Relaxed structures from a DFT study of these cases:
- H2 adsorbed on amorphous SiO2 with 4.1 OH per nm², carrying the product of O-H* + Ru(PhEt)(Et-chd) → O-Ru(PhEt)(Et-chd·H)*
- the reaction Ru(PhEt)(Et-chd·H)* + H2 → RuH(PhEt)* + Et-chd·H2 on amorphous SiO2 with 4.1 OH per nm², carrying the product of O-H* + Ru(PhEt)(Et-chd) → O-Ru(PhEt)(Et-chd·H)*
- the reaction Ru(PhEt)(Et-chd·H)* + H2 → RuH(PhEt)(Et-chd·H)* + H* (with that H on an atom that held the fragment) on amorphous SiO2 with 4.1 OH per nm², carrying the product of O-H* + Ru(PhEt)(Et-chd) → O-Ru(PhEt)(Et-chd·H)*
- the reaction Ru(PhEt)(Et-chd·H)* + H2 → Ru(Et-chd·H)(H2)* + PhEt on amorphous SiO2 with 4.1 OH per nm², carrying the product of O-H* + Ru(PhEt)(Et-chd) → O-Ru(PhEt)(Et-chd·H)*

They can include metastable forms and reference structures, such as a clean host or a free molecule. Learned potentials proposed many of the starting structures, and made any amorphous part.

A slab (C16H36O60RuSi29), relaxed in r2SCAN+rVV10 with the first 34 atoms held:
142
Lattice="12.0481 0 0 -0.1842 12.0409 0 0 0 30" pbc="T T F"
H 6.495 8.504 6
H 1.397 2.37 6.221
H 5.891 4.253 6.189
H 11.44 11.547 6.236
O 0.269 11.59 6.618
O 0.771 2.226 6.933
O 8.161 3.645 7.092
H 10.634 4.226 7.212
Si 6.606 3.958 7.436
Si 6.571 8.685 7.449
Si 0.771 0.764 7.654
O 7.192 10.182 7.744
H 2.94 4.14 7.884
Si 9.444 3.98 8.027
O 5.941 2.668 8.148
O 7.549 7.546 8.092
O 5.076 8.57 8.086
O 2.237 0.405 8.21
O 6.488 5.182 8.481
O 9.145 0.083 8.704
O 11.695 0.874 8.784
O 9.067 5.368 8.81
O 3.884 10.753 8.875
O 9.703 2.679 8.951
Si 7.654 6.183 8.968
Si 7.948 10.878 9
Si 3.326 0.06 9.346
Si 10.2 1.178 9.301
Si 4.285 9.267 9.312
O 8.806 9.659 9.647
O 2.968 8.441 9.835
O 6.863 11.426 10.101
O 5.329 9.28 10.562
O 2.308 11.819 10.685
Si 3.032 4.298 9.332
O 3.044 5.895 9.456
O 4.468 1.162 9.659
Si 5.367 2.506 9.657
O 4.399 3.743 9.997
O 1.827 3.602 10.162
O 7.323 6.414 10.539
Si 2.854 7.018 10.571
O 6.566 2.584 10.746
O 10.377 1.112 10.901
Si 9.187 9.469 11.221
O 1.409 6.765 11.262
O 11.751 3.302 11.548
O 10.656 10.024 11.54
O 4.131 7.035 11.587
O 9.055 3.19 11.747
Si 1.318 3.329 11.679
O 9.007 7.951 11.708
Si 7.111 11.496 11.703
Si 7.635 2.417 11.949
Si 10.472 2.389 11.906
Si 4.971 8.401 11.913
O 8.017 0.848 12.026
Si 7.667 7.069 11.973
Si 2.001 0.285 12.139
O 8.141 10.331 12.106
O 1.959 1.922 12.224
O 0.322 11.805 12.399
O 6.411 7.981 12.496
O 1.728 4.585 12.654
O 5.862 11.38 12.725
Si 1.19 6.134 12.75
O 4.005 9.27 12.867
Si 11.378 10.627 12.857
O 7.945 6.036 13.176
O 2.768 11.629 13.259
O 10.728 1.879 13.406
O 7.048 2.767 13.401
O 11.743 6.139 13.369
O 0.169 9.381 13.456
H 5.507 4.555 13.699
O 1.968 7.238 13.673
O 10.286 11.314 13.876
Si 3.382 10.29 13.957
H 4.396 2.387 14.163
Si 1.158 8.48 14.382
H 8.016 10.441 14.438
Si 5.959 11.337 14.377
Si 10.244 0.785 14.491
C 4.787 4.499 14.505
Si 8.31 6.411 14.742
O 9.749 7.183 14.726
Si 7.294 2.004 14.844
C 4.162 3.245 14.78
O 6.22 0.79 14.947
O 8.728 1.196 14.877
Si 11.233 6.569 14.883
O 2.296 9.514 14.884
O 7.153 10.34 14.859
O 4.576 10.733 14.939
H 5.008 6.567 15.089
H 1.774 1.712 15.187
H 7.161 8.328 15.157
C 4.529 5.619 15.286
O 7.196 7.389 15.391
O 0.198 7.732 15.451
O 8.534 5.088 15.615
O 11.19 0.811 15.805
H 3.229 0.98 15.823
C 3.23 3.092 15.827
H 7.885 4.309 15.755
O 11.256 5.302 15.884
C 2.509 1.786 15.999
O 7.086 3.087 15.974
H 10.35 4.959 16.008
H 11.118 1.566 16.392
C 3.73 5.429 16.436
Ru 5.207 3.831 16.697
C 3.045 4.202 16.686
H 5.288 8.294 16.97
H 4.705 8.757 16.985
H 3.576 6.259 17.11
H 1.316 0.612 17.347
C 1.805 1.584 17.331
H 1.039 2.346 17.498
H 2.387 4.129 17.541
H 7.268 1.407 17.705
H 4.763 1.37 17.85
H 8.365 3.428 18.029
C 5.321 2.26 18.145
H 2.505 1.629 18.165
H 6.963 5.469 18.154
C 6.526 4.49 18.342
C 6.775 1.994 18.478
C 7.479 3.359 18.659
C 5.214 4.444 18.843
H 4.882 6.56 18.827
H 3.44 5.61 19.209
H 3.643 3.063 19.313
C 4.736 3.08 19.286
H 6.825 1.409 19.406
C 4.524 5.674 19.356
H 7.817 3.49 19.695
H 5.095 2.784 20.287
C 4.807 5.83 20.854
H 5.88 5.913 21.037
H 4.324 6.727 21.244
H 4.433 4.974 21.418

A slab (C16H36O60RuSi29), relaxed in r2SCAN+rVV10 with the first 34 atoms held:
142
Lattice="12.0481 0 0 -0.1842 12.0409 0 0 0 30" pbc="T T F"
H 6.495 8.504 6
H 1.397 2.37 6.221
H 5.891 4.253 6.189
H 11.44 11.547 6.236
O 0.269 11.59 6.618
O 0.771 2.226 6.933
O 8.161 3.645 7.092
H 10.634 4.226 7.212
Si 6.606 3.958 7.436
Si 6.571 8.685 7.449
Si 0.771 0.764 7.654
O 7.192 10.182 7.744
H 2.94 4.14 7.884
Si 9.444 3.98 8.027
O 5.941 2.668 8.148
O 7.549 7.546 8.092
O 5.076 8.57 8.086
O 2.237 0.405 8.21
O 6.488 5.182 8.481
O 9.145 0.083 8.704
O 11.695 0.874 8.784
O 9.067 5.368 8.81
O 3.884 10.753 8.875
O 9.703 2.679 8.951
Si 7.654 6.183 8.968
Si 7.948 10.878 9
Si 3.326 0.06 9.346
Si 10.2 1.178 9.301
Si 4.285 9.267 9.312
O 8.806 9.659 9.647
O 2.968 8.441 9.835
O 6.863 11.426 10.101
O 5.329 9.28 10.562
O 2.308 11.819 10.685
Si 3.032 4.298 9.331
O 3.041 5.894 9.456
O 4.467 1.163 9.659
Si 5.366 2.506 9.657
O 4.399 3.744 9.996
O 1.828 3.599 10.162
O 7.323 6.414 10.539
Si 2.853 7.018 10.57
O 6.566 2.582 10.746
O 10.379 1.112 10.901
Si 9.188 9.469 11.221
O 1.408 6.768 11.262
O 11.752 3.301 11.549
O 10.655 10.027 11.541
O 4.131 7.033 11.585
O 9.054 3.189 11.745
Si 1.319 3.329 11.679
O 9.007 7.951 11.708
Si 7.111 11.494 11.702
Si 7.636 2.414 11.947
Si 10.472 2.389 11.906
Si 4.97 8.399 11.911
O 8.02 0.846 12.023
Si 7.666 7.069 11.974
Si 2.003 0.285 12.141
O 8.14 10.329 12.107
O 1.96 1.922 12.226
O 0.325 11.804 12.403
O 6.409 7.98 12.496
O 1.728 4.586 12.653
Si 1.19 6.134 12.75
O 5.863 11.38 12.726
O 4.002 9.268 12.863
Si 11.376 10.629 12.859
O 7.943 6.038 13.178
O 2.775 11.631 13.26
O 10.724 1.881 13.408
O 7.048 2.761 13.399
O 11.743 6.139 13.369
O 0.164 9.382 13.459
H 5.503 4.518 13.62
O 1.967 7.24 13.673
O 10.282 11.317 13.877
Si 3.384 10.288 13.955
H 4.382 2.372 14.167
C 4.787 4.494 14.43
Si 1.156 8.481 14.383
H 8.024 10.446 14.437
Si 5.963 11.334 14.377
Si 10.241 0.788 14.494
Si 8.31 6.413 14.744
O 9.749 7.184 14.728
Si 7.289 2.004 14.846
C 4.154 3.255 14.751
O 6.215 0.787 14.949
O 8.725 1.198 14.882
H 5.028 6.578 14.945
Si 11.232 6.57 14.883
O 2.295 9.516 14.882
O 7.162 10.344 14.86
O 4.583 10.718 14.938
H 1.762 1.748 15.2
C 4.54 5.641 15.173
H 7.174 8.332 15.176
O 7.198 7.39 15.398
O 0.198 7.732 15.451
O 8.537 5.085 15.611
H 7.885 4.31 15.748
O 11.192 0.811 15.803
C 3.218 3.146 15.8
H 3.203 1.035 15.885
O 11.255 5.302 15.883
C 2.487 1.852 16.017
O 7.073 3.092 15.969
H 10.35 4.957 16.005
C 3.741 5.498 16.33
H 11.143 1.576 16.381
C 3.042 4.287 16.62
Ru 5.199 3.896 16.65
H 3.593 6.351 16.975
C 1.766 1.711 17.347
H 1.269 0.743 17.397
H 1.004 2.486 17.474
H 2.381 4.249 17.475
H 3.679 10.801 17.48
H 7.215 1.488 17.765
H 4.711 1.494 17.908
H 8.345 3.5 18.018
H 6.973 5.566 18.043
H 3.347 11.097 18.076
H 2.456 1.783 18.188
C 5.281 2.387 18.166
C 6.521 4.603 18.273
C 6.729 2.111 18.513
C 7.454 3.472 18.643
H 4.915 6.722 18.665
C 5.207 4.601 18.77
H 3.456 5.816 19.089
C 4.541 5.865 19.231
H 3.612 3.266 19.291
C 4.705 3.265 19.268
H 6.768 1.562 19.464
H 7.787 3.641 19.675
H 5.055 3.005 20.282
C 4.832 6.075 20.721
H 5.907 6.139 20.898
H 4.371 6.997 21.076
H 4.441 5.251 21.32

A slab (C16H34O60RuSi29), relaxed in r2SCAN+rVV10 with the first 34 atoms held:
140
Lattice="12.0481 0 0 -0.1842 12.0409 0 0 0 30" pbc="T T F"
H 6.495 8.504 6
H 1.397 2.37 6.221
H 5.891 4.253 6.189
H 11.44 11.547 6.236
O 0.269 11.59 6.618
O 0.771 2.226 6.933
O 8.161 3.645 7.092
H 10.634 4.226 7.212
Si 6.606 3.958 7.436
Si 6.571 8.685 7.449
Si 0.771 0.764 7.654
O 7.192 10.182 7.744
H 2.94 4.14 7.884
Si 9.444 3.98 8.027
O 5.941 2.668 8.148
O 7.549 7.546 8.092
O 5.076 8.57 8.086
O 2.237 0.405 8.21
O 6.488 5.182 8.481
O 9.145 0.083 8.704
O 11.695 0.874 8.784
O 9.067 5.368 8.81
O 3.884 10.753 8.875
O 9.703 2.679 8.951
Si 7.654 6.183 8.968
Si 7.948 10.878 9
Si 3.326 0.06 9.346
Si 10.2 1.178 9.301
Si 4.285 9.267 9.312
O 8.806 9.659 9.647
O 2.968 8.441 9.835
O 6.863 11.426 10.101
O 5.329 9.28 10.562
O 2.308 11.819 10.685
Si 3.016 4.295 9.333
O 3.027 5.892 9.459
O 4.471 1.161 9.662
Si 5.364 2.512 9.657
O 4.383 3.74 9.996
O 1.807 3.6 10.165
O 7.321 6.424 10.534
Si 2.856 7.018 10.573
O 6.569 2.62 10.74
O 10.374 1.111 10.904
Si 9.199 9.475 11.217
O 1.42 6.773 11.284
O 10.678 10.015 11.511
O 11.752 3.278 11.599
O 4.142 7.029 11.579
Si 1.321 3.32 11.689
O 9.01 7.96 11.708
Si 7.114 11.497 11.702
O 9.06 3.177 11.81
Si 10.473 2.358 11.946
Si 4.974 8.398 11.911
O 7.995 0.863 11.999
Si 7.618 2.43 11.958
Si 7.67 7.078 11.966
Si 2.018 0.283 12.144
O 8.166 10.35 12.106
O 1.979 1.918 12.223
O 0.342 11.794 12.402
O 6.416 7.988 12.498
O 1.745 4.577 12.658
O 5.878 11.365 12.738
Si 1.21 6.124 12.766
Si 11.412 10.595 12.83
O 3.998 9.262 12.859
O 7.956 6.032 13.152
O 2.794 11.633 13.262
O 10.741 1.81 13.438
O 6.99 2.759 13.404
O 11.762 6.136 13.381
O 0.216 9.343 13.396
O 1.997 7.211 13.702
H 5.397 4.809 13.946
O 10.322 11.246 13.87
Si 3.39 10.284 13.955
H 4.575 2.517 14.421
Si 1.18 8.47 14.373
H 8.014 10.42 14.442
Si 5.961 11.321 14.389
Si 10.197 0.699 14.481
O 8.649 1.071 14.736
Si 8.34 6.383 14.715
O 9.76 7.186 14.712
Si 7.277 1.961 14.821
C 4.802 4.636 14.835
H 1.69 1.636 14.864
Si 11.248 6.584 14.889
O 2.297 9.519 14.882
O 7.159 10.334 14.881
O 4.588 10.691 14.946
O 6.166 0.78 14.965
C 4.332 3.315 15.11
H 7.171 8.264 15.189
O 7.21 7.32 15.401
O 0.198 7.762 15.446
O 8.615 5.041 15.542
H 4.903 6.668 15.54
H 7.996 4.245 15.695
C 4.54 5.668 15.724
O 10.944 0.709 15.912
C 1.713 1.422 15.934
O 11.292 5.341 15.917
H 3.809 0.894 16.043
O 7.235 3.016 15.994
H 10.403 4.947 16
H 1.354 0.407 16.092
C 3.608 2.989 16.268
H 1.012 2.106 16.413
H 10.661 1.373 16.544
C 3.114 1.601 16.5
Ru 5.532 3.886 16.949
C 3.885 5.339 16.94
C 3.391 4.035 17.21
H 3.103 1.396 17.574
H 3.72 6.119 17.668
H 7.642 1.457 17.792
H 8.847 3.446 17.802
H 5.727 7.215 17.856
H 7.56 5.536 17.98
H 2.851 3.836 18.128
C 7.121 4.605 18.326
H 5.198 1.544 18.356
C 5.829 2.424 18.483
C 7.305 2.111 18.596
C 8.072 3.453 18.567
C 5.824 7.231 18.942
C 5.912 4.661 19.034
H 6.878 7.405 19.161
H 5.262 8.084 19.324
H 7.488 1.582 19.542
H 8.577 3.637 19.524
C 5.457 3.351 19.632
H 4.244 5.884 19.589
C 5.337 5.937 19.579
H 4.381 3.378 19.821
H 5.951 3.114 20.592
H 5.615 5.934 20.645

A slab (C8H26O60RuSi29), relaxed in r2SCAN+rVV10 with the first 34 atoms held:
124
Lattice="12.0481 0 0 -0.1842 12.0409 0 0 0 30" pbc="T T F"
H 6.495 8.504 6
H 1.397 2.37 6.221
H 5.891 4.253 6.189
H 11.44 11.547 6.236
O 0.269 11.59 6.618
O 0.771 2.226 6.933
O 8.161 3.645 7.092
H 10.634 4.226 7.212
Si 6.606 3.958 7.436
Si 6.571 8.685 7.449
Si 0.771 0.764 7.654
O 7.192 10.182 7.744
H 2.94 4.14 7.884
Si 9.444 3.98 8.027
O 5.941 2.668 8.148
O 7.549 7.546 8.092
O 5.076 8.57 8.086
O 2.237 0.405 8.21
O 6.488 5.182 8.481
O 9.145 0.083 8.704
O 11.695 0.874 8.784
O 9.067 5.368 8.81
O 3.884 10.753 8.875
O 9.703 2.679 8.951
Si 7.654 6.183 8.968
Si 7.948 10.878 9
Si 3.326 0.06 9.346
Si 10.2 1.178 9.301
Si 4.285 9.267 9.312
O 8.806 9.659 9.647
O 2.968 8.441 9.835
O 6.863 11.426 10.101
O 5.329 9.28 10.562
O 2.308 11.819 10.685
Si 3.026 4.301 9.33
O 3.029 5.896 9.465
O 4.47 1.164 9.661
Si 5.364 2.512 9.662
O 4.395 3.749 9.99
O 1.824 3.594 10.156
O 7.312 6.424 10.531
Si 2.848 7.022 10.578
O 6.545 2.607 10.78
O 10.365 1.099 10.9
Si 9.183 9.464 11.221
O 1.403 6.78 11.274
O 11.746 3.29 11.533
O 10.661 10.002 11.517
O 4.124 7.043 11.594
O 9.062 3.195 11.727
Si 1.312 3.322 11.671
O 8.993 7.951 11.717
Si 7.113 11.502 11.702
Si 10.469 2.381 11.895
Si 4.967 8.405 11.919
O 7.998 0.864 12.026
Si 7.64 2.438 11.959
Si 7.653 7.064 11.97
Si 1.997 0.286 12.136
O 8.152 10.347 12.11
O 1.953 1.92 12.22
O 0.316 11.8 12.359
O 6.41 7.988 12.501
O 1.702 4.58 12.647
O 5.865 11.386 12.731
Si 1.166 6.126 12.75
Si 11.413 10.592 12.819
O 4.008 9.28 12.878
O 7.924 5.997 13.141
O 11.705 6.149 13.342
O 2.74 11.619 13.268
O 10.719 1.863 13.395
O 0.223 9.349 13.383
O 7.152 2.782 13.46
O 1.955 7.194 13.703
O 10.35 11.257 13.877
Si 3.355 10.284 13.967
Si 1.15 8.454 14.378
Si 5.931 11.32 14.375
Si 10.328 0.728 14.472
H 7.975 10.392 14.461
Si 8.246 6.315 14.723
O 9.668 7.123 14.734
Si 7.43 1.939 14.837
O 6.222 0.803 14.943
O 8.781 1.039 14.855
Si 11.177 6.564 14.855
O 2.282 9.49 14.892
O 7.11 10.332 14.884
O 4.544 10.757 14.948
H 6.958 8.121 15.164
H 3.167 4.485 15.346
O 7.081 7.196 15.41
O 0.123 7.748 15.415
O 8.509 4.967 15.56
H 3.726 2.08 15.684
O 11.293 0.809 15.764
H 7.848 4.26 15.815
O 11.233 5.289 15.847
H 1.657 5.204 15.922
H 10.341 4.923 15.988
O 7.13 2.869 16.088
H 11.358 1.646 16.229
C 2.649 4.875 16.226
Ru 5.13 2.196 16.394
H 3.872 1.231 16.488
H 3.196 5.75 16.577
H 1.852 3.013 16.965
H 5.126 4.799 17.201
C 2.521 3.811 17.305
C 5.054 3.85 17.725
C 3.808 3.194 17.779
H 2.033 4.245 18.189
H 5.094 0.269 18.341
C 5.071 1.358 18.319
H 2.905 1.393 18.548
H 7.193 1.691 18.516
H 7.057 4.013 18.477
C 3.773 2.024 18.745
C 6.11 3.565 18.773
C 6.26 2.038 18.963
H 5.81 4.046 19.712
H 3.746 2.324 19.805
H 6.298 1.773 20.028

A slab (C16H34O60RuSi29), relaxed in r2SCAN+rVV10 with the first 34 atoms held:
140
Lattice="12.0481 0 0 -0.1842 12.0409 0 0 0 30" pbc="T T F"
H 6.495 8.504 6
H 1.397 2.37 6.221
H 5.891 4.253 6.189
H 11.44 11.547 6.236
O 0.269 11.59 6.618
O 0.771 2.226 6.933
O 8.161 3.645 7.092
H 10.634 4.226 7.212
Si 6.606 3.958 7.436
Si 6.571 8.685 7.449
Si 0.771 0.764 7.654
O 7.192 10.182 7.744
H 2.94 4.14 7.884
Si 9.444 3.98 8.027
O 5.941 2.668 8.148
O 7.549 7.546 8.092
O 5.076 8.57 8.086
O 2.237 0.405 8.21
O 6.488 5.182 8.481
O 9.145 0.083 8.704
O 11.695 0.874 8.784
O 9.067 5.368 8.81
O 3.884 10.753 8.875
O 9.703 2.679 8.951
Si 7.654 6.183 8.968
Si 7.948 10.878 9
Si 3.326 0.06 9.346
Si 10.2 1.178 9.301
Si 4.285 9.267 9.312
O 8.806 9.659 9.647
O 2.968 8.441 9.835
O 6.863 11.426 10.101
O 5.329 9.28 10.562
O 2.308 11.819 10.685
Si 3.034 4.298 9.331
O 3.048 5.895 9.454
O 4.468 1.162 9.658
Si 5.367 2.505 9.657
O 4.4 3.742 9.998
O 1.828 3.603 10.162
O 7.323 6.414 10.539
Si 2.854 7.017 10.569
O 6.568 2.58 10.743
O 10.381 1.113 10.901
Si 9.187 9.469 11.222
O 1.407 6.763 11.256
O 11.753 3.303 11.549
O 10.653 10.029 11.542
O 4.13 7.035 11.587
O 9.056 3.19 11.742
Si 1.32 3.33 11.678
O 9.007 7.951 11.708
Si 7.111 11.494 11.703
Si 7.639 2.412 11.944
Si 10.473 2.39 11.905
Si 4.969 8.401 11.912
O 8.024 0.844 12.021
Si 7.666 7.07 11.974
Si 2.003 0.286 12.14
O 8.137 10.326 12.107
O 1.96 1.923 12.223
O 0.325 11.805 12.404
O 6.409 7.98 12.496
O 1.729 4.587 12.653
Si 1.189 6.135 12.746
O 5.863 11.384 12.727
O 4.004 9.272 12.865
Si 11.372 10.633 12.86
O 7.944 6.04 13.178
O 2.773 11.634 13.262
O 10.723 1.884 13.408
O 7.05 2.759 13.394
O 11.743 6.138 13.367
H 5.516 4.482 13.539
O 0.158 9.385 13.464
O 1.965 7.246 13.664
O 10.277 11.322 13.874
Si 3.384 10.292 13.958
H 4.376 2.362 14.152
C 4.796 4.489 14.346
Si 1.155 8.484 14.38
H 8.021 10.447 14.431
Si 5.961 11.338 14.379
Si 10.236 0.792 14.494
C 4.151 3.266 14.704
Si 8.315 6.41 14.744
O 9.754 7.182 14.728
Si 7.284 2.01 14.845
H 5.052 6.585 14.796
O 6.214 0.791 14.95
O 8.723 1.208 14.886
Si 11.237 6.567 14.882
O 2.294 9.516 14.881
O 7.161 10.348 14.86
O 4.582 10.722 14.941
C 4.556 5.66 15.05
H 1.745 1.794 15.178
H 7.181 8.328 15.188
O 7.206 7.385 15.406
O 0.203 7.728 15.451
O 8.547 5.079 15.604
C 3.206 3.201 15.748
H 7.888 4.309 15.744
O 11.186 0.812 15.805
H 3.169 1.094 15.91
O 11.264 5.299 15.883
C 2.459 1.923 16.001
O 7.059 3.103 15.962
H 10.359 4.95 16.002
C 3.747 5.563 16.205
H 11.121 1.565 16.395
C 3.033 4.37 16.528
Ru 5.184 3.957 16.593
H 3.602 6.439 16.819
C 1.715 1.844 17.325
H 1.229 0.874 17.418
H 0.946 2.617 17.395
H 2.361 4.37 17.376
H 7.14 1.558 17.807
H 4.634 1.618 17.937
H 6.984 5.642 17.94
H 8.314 3.55 18.015
H 2.389 1.968 18.172
C 5.223 2.507 18.166
C 6.51 4.699 18.203
C 6.662 2.213 18.533
H 4.942 6.859 18.481
C 7.413 3.563 18.626
C 5.192 4.743 18.685
H 3.463 6.003 18.943
C 4.548 6.038 19.086
C 4.657 3.438 19.23
H 3.565 3.463 19.244
H 6.683 1.694 19.501
H 7.733 3.761 19.656
H 4.995 3.211 20.256
C 4.839 6.315 20.565
H 5.914 6.372 20.743
H 4.391 7.261 20.873
H 4.433 5.527 21.202

A slab (C8H22O60RuSi29), relaxed in r2SCAN+rVV10 with the first 34 atoms held:
120
Lattice="12.0481 0 0 -0.1842 12.0409 0 0 0 30" pbc="T T F"
H 6.495 8.504 6
H 1.397 2.37 6.221
H 5.891 4.253 6.189
H 11.44 11.547 6.236
O 0.269 11.59 6.618
O 0.771 2.226 6.933
O 8.161 3.645 7.092
H 10.634 4.226 7.212
Si 6.606 3.958 7.436
Si 6.571 8.685 7.449
Si 0.771 0.764 7.654
O 7.192 10.182 7.744
H 2.94 4.14 7.884
Si 9.444 3.98 8.027
O 5.941 2.668 8.148
O 7.549 7.546 8.092
O 5.076 8.57 8.086
O 2.237 0.405 8.21
O 6.488 5.182 8.481
O 9.145 0.083 8.704
O 11.695 0.874 8.784
O 9.067 5.368 8.81
O 3.884 10.753 8.875
O 9.703 2.679 8.951
Si 7.654 6.183 8.968
Si 7.948 10.878 9
Si 3.326 0.06 9.346
Si 10.2 1.178 9.301
Si 4.285 9.267 9.312
O 8.806 9.659 9.647
O 2.968 8.441 9.835
O 6.863 11.426 10.101
O 5.329 9.28 10.562
O 2.308 11.819 10.685
Si 3.028 4.297 9.33
O 3.037 5.893 9.454
O 4.468 1.163 9.659
Si 5.366 2.508 9.661
O 4.395 3.744 9.998
O 1.821 3.596 10.155
O 7.321 6.416 10.538
Si 2.851 7.017 10.568
O 6.55 2.592 10.771
O 10.364 1.102 10.902
Si 9.191 9.471 11.22
O 1.405 6.769 11.257
O 11.742 3.287 11.539
O 10.66 10.024 11.536
O 4.133 7.03 11.579
O 9.049 3.183 11.746
Si 1.308 3.323 11.67
O 9.005 7.954 11.709
Si 7.106 11.49 11.703
Si 10.463 2.378 11.907
Si 4.966 8.4 11.91
O 7.992 0.848 12.046
Si 7.627 2.421 11.97
Si 7.665 7.072 11.972
Si 2.002 0.283 12.14
O 8.149 10.336 12.105
O 1.958 1.921 12.219
O 0.324 11.803 12.399
O 6.405 7.978 12.496
O 1.71 4.583 12.642
Si 1.179 6.133 12.743
O 5.854 11.342 12.714
O 3.988 9.259 12.859
Si 11.379 10.625 12.856
H 5.258 4.581 13.154
O 7.942 6.034 13.169
O 2.772 11.628 13.26
O 10.72 1.873 13.408
O 7.078 2.782 13.436
O 11.73 6.143 13.357
O 0.167 9.375 13.449
O 1.96 7.23 13.671
H 4.233 2.414 13.909
O 10.29 11.311 13.878
C 4.653 4.552 14.049
Si 3.378 10.282 13.956
Si 1.152 8.475 14.38
H 8.024 10.425 14.44
Si 5.961 11.308 14.366
Si 10.257 0.779 14.504
C 4.062 3.32 14.481
Si 8.304 6.397 14.737
H 5.129 6.55 14.672
O 9.741 7.166 14.736
O 6.228 0.768 14.909
O 8.745 1.187 14.91
Si 7.306 1.979 14.862
C 4.571 5.648 14.884
Si 11.23 6.561 14.878
O 2.289 9.509 14.88
O 7.157 10.315 14.851
O 4.581 10.705 14.935
H 1.605 1.905 15.179
H 7.163 8.307 15.202
O 7.183 7.358 15.396
O 0.188 7.728 15.445
H 3.12 1.143 15.622
C 3.165 3.251 15.598
O 8.535 5.062 15.596
O 11.223 0.805 15.801
H 7.893 4.31 15.758
C 2.447 1.965 15.883
O 11.277 5.287 15.868
O 7.049 3.021 16.033
H 10.384 4.929 16.014
C 3.874 5.526 16.129
Ru 5.131 3.786 16.216
H 11.119 1.518 16.434
C 3.068 4.401 16.423
H 3.919 6.343 16.839
C 1.937 1.795 17.304
H 2.496 4.374 17.339
H 1.487 0.81 17.421
H 5.02 2.779 17.454
H 1.177 2.54 17.551
H 2.752 1.889 18.023
